Relaxed structures: CaAg2GeS4

Films of CaAg2GeS4 with (100) faces were cut to different thicknesses. Each has the bulk's composition, and bare surfaces. Indices refer to the conventional cell of the ordered crystal (I222). The in-plane lattice was held at the bulk's, and all atoms relaxed.

CaAg2GeS4 (I222), relaxed in r2SCAN+D3(BJ):
{"group": "I222", "cell": {"a": 6.85, "b": 7.015, "c": 7.082}, "sites": [["Ag", "4i", 0, 0, 0.288], ["Ca", "2b", 0, 0.5, 0.5], ["Ge", "2d", 0, 0.5, 0], ["S", "8k", 0.1865, 0.3179, 0.8193]]}

The (100) surface of CaAg2GeS4 (I222), 6.8 Å film, relaxed in r2SCAN:
16
Lattice="7.1494 0 0 0 7.1561 0 0 0 18.9458" pbc="T T F"
S 5.118 1.187 6.491
S 2.031 5.969 6.491
Ge 3.575 0 7.551
Ag 4.991 3.348 7.732
Ag 2.158 3.808 7.732
Ca 0 0 8.106
S 2.362 1.525 8.77
S 4.787 5.631 8.77
S 5.937 2.053 10.176
S 1.212 5.104 10.176
Ca 3.575 3.578 10.84
Ag 1.417 0.23 11.214
Ag 5.733 6.926 11.214
Ge 0 3.578 11.395
S 1.543 2.391 12.455
S 5.606 4.765 12.455

The (100) surface of CaAg2GeS4 (I222), 6.8 Å film, relaxed in PBEsol:
16
Lattice="7.1362 0 0 0 6.9428 0 0 0 18.9458" pbc="T T F"
S 5.119 1.172 6.487
S 2.018 5.771 6.487
Ge 3.568 0 7.557
Ag 4.978 3.225 7.799
Ag 2.158 3.718 7.799
Ca 0 0 8.106
S 2.355 1.5 8.805
S 4.782 5.443 8.805
S 5.923 1.971 10.141
S 1.214 4.972 10.141
Ca 3.568 3.471 10.839
Ag 1.41 0.247 11.147
Ag 5.726 6.696 11.147
Ge 0 3.471 11.389
S 1.551 2.299 12.459
S 5.586 4.644 12.459

The (100) surface of CaAg2GeS4 (I222), 6.8 Å film, relaxed in HSE06:
16
Lattice="7.14 0 0 0 7.3581 0 0 0 18.9458" pbc="T T F"
S 5.09 1.226 6.51
S 2.05 6.132 6.51
Ge 3.57 0 7.555
Ag 5.013 3.393 7.837
Ag 2.127 3.965 7.837
Ca 0 0 8.018
S 2.341 1.532 8.746
S 4.799 5.826 8.746
S 5.911 2.147 10.2
S 1.229 5.211 10.2
Ca 3.57 3.679 10.928
Ag 1.443 0.286 11.108
Ag 5.697 7.073 11.108
Ge 0 3.679 11.391
S 1.52 2.453 12.436
S 5.62 4.905 12.436

The (100) surface of CaAg2GeS4 (I222), 10.2 Å film, relaxed in r2SCAN:
24
Lattice="7.1494 0 0 0 7.1561 0 0 0 22.3295" pbc="T T F"
S 5.076 1.218 6.416
S 2.074 5.938 6.416
Ge 3.575 0 7.508
Ag 4.974 3.398 7.668
Ag 2.176 3.758 7.668
Ca 0 0 7.95
S 2.342 1.468 8.752
S 4.808 5.688 8.752
S 5.837 2.217 9.978
S 1.312 4.939 9.978
Ag 1.497 0 11.165
Ag 5.652 0 11.165
Ge 0 3.578 11.165
Ca 3.575 3.578 11.165
S 1.312 2.217 12.352
S 5.837 4.939 12.352
S 4.808 1.468 13.578
S 2.342 5.688 13.578
Ca 0 0 14.38
Ag 2.176 3.398 14.661
Ag 4.974 3.758 14.661
Ge 3.575 0 14.822
S 2.074 1.218 15.913
S 5.076 5.938 15.913

The (100) surface of CaAg2GeS4 (I222), 10.2 Å film, relaxed in PBEsol:
24
Lattice="7.1362 0 0 0 6.9428 0 0 0 22.3295" pbc="T T F"
S 5.091 1.188 6.441
S 2.045 5.755 6.441
Ge 3.568 0 7.542
Ag 4.957 3.281 7.711
Ag 2.179 3.662 7.711
Ca 0 0 8.025
S 2.346 1.465 8.806
S 4.79 5.478 8.806
S 5.82 2.122 9.963
S 1.316 4.821 9.963
Ag 1.475 0 11.165
Ag 5.662 0 11.165
Ge 0 3.471 11.165
Ca 3.568 3.471 11.165
S 1.316 2.122 12.366
S 5.82 4.821 12.366
S 4.79 1.465 13.524
S 2.346 5.478 13.524
Ca 0 0 14.304
Ag 2.179 3.281 14.618
Ag 4.957 3.662 14.618
Ge 3.568 0 14.787
S 2.045 1.188 15.888
S 5.091 5.755 15.888

The (100) surface of CaAg2GeS4 (I222), 10.2 Å film, relaxed in HSE06:
24
Lattice="7.14 0 0 0 7.3581 0 0 0 22.3295" pbc="T T F"
S 5.048 1.262 6.44
S 2.092 6.097 6.44
Ge 3.57 0 7.515
Ag 4.996 3.48 7.723
Ag 2.144 3.878 7.723
Ca 0 0 7.875
S 2.311 1.464 8.731
S 4.829 5.894 8.731
S 5.819 2.305 10.008
S 1.321 5.054 10.008
Ag 1.559 0 11.165
Ag 5.581 0 11.165
Ge 0 3.679 11.165
Ca 3.57 3.679 11.165
S 1.321 2.305 12.322
S 5.819 5.054 12.322
S 4.829 1.464 13.598
S 2.311 5.894 13.598
Ca 0 0 14.454
Ag 2.144 3.48 14.607
Ag 4.996 3.878 14.607
Ge 3.57 0 14.815
S 2.092 1.262 15.889
S 5.048 6.097 15.889

The (100) surface of CaAg2GeS4 (I222), 13.5 Å film, relaxed in r2SCAN:
32
Lattice="7.1494 0 0 0 7.1561 0 0 0 25.7132" pbc="T T F"
S 5.141 1.162 6.183
S 2.008 5.994 6.183
Ge 3.575 0 7.242
Ag 4.988 3.383 7.302
Ag 2.161 3.774 7.302
Ca 0 0 7.886
S 2.375 1.548 8.449
S 4.775 5.608 8.449
S 5.961 2.065 9.776
S 1.188 5.091 9.776
Ca 3.575 3.578 10.371
Ge 0 3.578 10.941
Ag 5.697 0.064 11.352
Ag 1.453 7.092 11.352
S 1.526 2.396 12.065
S 5.623 4.76 12.065
S 5.101 1.182 13.648
S 2.049 5.974 13.648
Ag 2.122 3.514 14.361
Ag 5.027 3.642 14.361
Ge 3.575 0 14.772
Ca 0 0 15.342
S 2.386 1.513 15.937
S 4.763 5.643 15.937
S 5.95 2.03 17.264
S 1.2 5.126 17.264
Ca 3.575 3.578 17.828
Ag 1.414 0.195 18.412
Ag 5.736 6.961 18.412
Ge 0 3.578 18.471
S 1.567 2.416 19.53
S 5.583 4.74 19.53

The (100) surface of CaAg2GeS4 (I222), 13.5 Å film, relaxed in PBEsol:
32
Lattice="7.1362 0 0 0 6.9428 0 0 0 25.7132" pbc="T T F"
S 5.144 1.147 6.201
S 1.992 5.796 6.201
Ge 3.568 0 7.27
Ag 4.972 3.274 7.36
Ag 2.164 3.668 7.36
Ca 0 0 7.913
S 2.36 1.524 8.497
S 4.776 5.419 8.497
S 5.929 1.965 9.774
S 1.207 4.978 9.774
Ca 3.568 3.471 10.389
Ge 0 3.471 10.93
Ag 5.703 0.113 11.412
Ag 1.434 6.83 11.412
S 1.528 2.285 12.061
S 5.609 4.658 12.061
S 5.096 1.187 13.652
S 2.04 5.756 13.652
Ag 2.135 3.358 14.301
Ag 5.002 3.585 14.301
Ge 3.568 0 14.783
Ca 0 0 15.324
S 2.361 1.507 15.939
S 4.775 5.436 15.939
S 5.928 1.948 17.216
S 1.208 4.995 17.216
Ca 3.568 3.471 17.801
Ag 1.404 0.197 18.353
Ge 0 3.471 18.444
Ag 5.732 6.746 18.353
S 1.576 2.324 19.513
S 5.56 4.618 19.513

The (100) surface of CaAg2GeS4 (I222), 13.5 Å film, relaxed in HSE06:
32
Lattice="7.14 0 0 0 7.3581 0 0 0 25.7132" pbc="T T F"
S 5.143 1.177 6.22
S 1.997 6.181 6.22
Ge 3.57 0 7.251
Ag 5.007 3.453 7.309
Ag 2.133 3.905 7.309
Ca 0 0 7.889
S 2.371 1.588 8.415
S 4.769 5.77 8.415
S 5.951 2.149 9.799
S 1.189 5.209 9.799
Ca 3.57 3.679 10.355
Ge 0 3.679 10.936
Ag 5.647 0.072 11.392
Ag 1.493 7.286 11.392
S 1.53 2.481 12.038
S 5.61 4.877 12.038
S 5.1 1.198 13.675
S 2.04 6.16 13.675
Ag 2.077 3.607 14.321
Ag 5.063 3.751 14.321
Ge 3.57 0 14.777
Ca 0 0 15.358
S 2.381 1.53 15.914
S 4.759 5.828 15.914
S 5.941 2.091 17.298
S 1.199 5.267 17.298
Ca 3.57 3.679 17.824
Ag 1.437 0.226 18.404
Ag 5.703 7.132 18.404
Ge 0 3.679 18.462
S 1.573 2.502 19.493
S 5.567 4.856 19.493

The (100) surface of CaAg2GeS4 (I222), 16.9 Å film, relaxed in r2SCAN:
40
Lattice="7.1494 0 0 0 7.1561 0 0 0 29.0968" pbc="T T F"
S 5.087 1.19 6.35
S 2.062 5.966 6.35
Ge 3.575 0 7.446
Ag 4.98 3.381 7.592
Ag 2.169 3.775 7.592
Ca 0 0 7.937
S 2.366 1.489 8.697
S 4.783 5.667 8.697
S 5.925 2.175 9.851
S 1.224 4.981 9.851
Ca 3.575 3.578 10.855
Ag 1.514 0.05 11.09
Ge 0 3.578 11.088
Ag 5.635 7.106 11.09
S 1.384 2.318 12.284
S 5.766 4.838 12.284
S 4.886 1.296 13.305
S 2.263 5.86 13.305
Ca 0 0 14.548
Ge 3.575 0 14.548
Ag 2.081 3.578 14.548
Ag 5.069 3.578 14.548
S 2.263 1.296 15.792
S 4.886 5.86 15.792
S 5.766 2.318 16.812
S 1.384 4.838 16.812
Ag 5.635 0.05 18.007
Ge 0 3.578 18.009
Ag 1.514 7.106 18.007
Ca 3.575 3.578 18.242
S 1.224 2.175 19.245
S 5.925 4.981 19.245
S 4.783 1.489 20.4
S 2.366 5.667 20.4
Ca 0 0 21.16
Ag 2.169 3.381 21.504
Ag 4.98 3.775 21.504
Ge 3.575 0 21.651
S 2.062 1.19 22.746
S 5.087 5.966 22.746

The (100) surface of CaAg2GeS4 (I222), 16.9 Å film, relaxed in PBEsol:
40
Lattice="7.1362 0 0 0 6.9428 0 0 0 29.0968" pbc="T T F"
S 5.096 1.169 6.404
S 2.04 5.774 6.404
Ge 3.568 0 7.51
Ag 4.96 3.268 7.673
Ag 2.176 3.675 7.673
Ca 0 0 8.019
S 2.361 1.48 8.776
S 4.775 5.463 8.776
S 5.898 2.086 9.877
S 1.238 4.857 9.877
Ca 3.568 3.471 10.913
Ag 1.473 0.037 11.127
Ge 0 3.471 11.126
Ag 5.663 6.906 11.127
S 1.377 2.203 12.331
S 5.759 4.74 12.331
S 4.877 1.3 13.297
S 2.259 5.643 13.297
Ca 0 0 14.548
Ge 3.568 0 14.548
Ag 2.111 3.471 14.548
Ag 5.025 3.471 14.548
S 2.259 1.3 15.8
S 4.877 5.643 15.8
S 5.759 2.203 16.765
S 1.377 4.74 16.765
Ag 5.663 0.037 17.97
Ge 0 3.471 17.971
Ag 1.473 6.906 17.97
Ca 3.568 3.471 18.184
S 1.238 2.086 19.22
S 5.898 4.857 19.22
S 4.775 1.48 20.32
S 2.361 5.463 20.32
Ca 0 0 21.078
Ag 2.176 3.268 21.424
Ag 4.96 3.675 21.424
Ge 3.568 0 21.587
S 2.04 1.169 22.693
S 5.096 5.774 22.693

The (100) surface of CaAg2GeS4 (I222), 16.9 Å film, relaxed in r2SCAN+D3(BJ):
40
Lattice="7.0815 0 0 0 7.0154 0 0 0 29.0968" pbc="T T F"
S 5.057 1.16 6.306
S 2.025 5.855 6.306
Ge 3.541 0 7.422
Ag 4.952 3.326 7.543
Ag 2.13 3.69 7.543
Ca 0 0 7.943
S 2.355 1.474 8.697
S 4.727 5.542 8.697
S 5.861 2.127 9.826
S 1.22 4.889 9.826
Ca 3.541 3.508 10.853
Ag 1.508 0.041 11.078
Ge 0 3.508 11.077
Ag 5.573 6.974 11.078
S 1.366 2.253 12.286
S 5.716 4.763 12.286
S 4.838 1.289 13.295
S 2.243 5.726 13.295
Ca 0 0 14.548
Ge 3.541 0 14.548
Ag 2.058 3.508 14.548
Ag 5.023 3.508 14.548
S 2.243 1.289 15.801
S 4.838 5.726 15.801
S 5.716 2.253 16.811
S 1.366 4.763 16.811
Ag 5.573 0.041 18.019
Ge 0 3.508 18.02
Ag 1.508 6.974 18.019
Ca 3.541 3.508 18.244
S 1.22 2.127 19.271
S 5.861 4.889 19.271
S 4.727 1.474 20.4
S 2.355 5.542 20.4
Ca 0 0 21.154
Ag 2.13 3.326 21.554
Ag 4.952 3.69 21.554
Ge 3.541 0 21.675
S 2.025 1.16 22.79
S 5.057 5.855 22.79
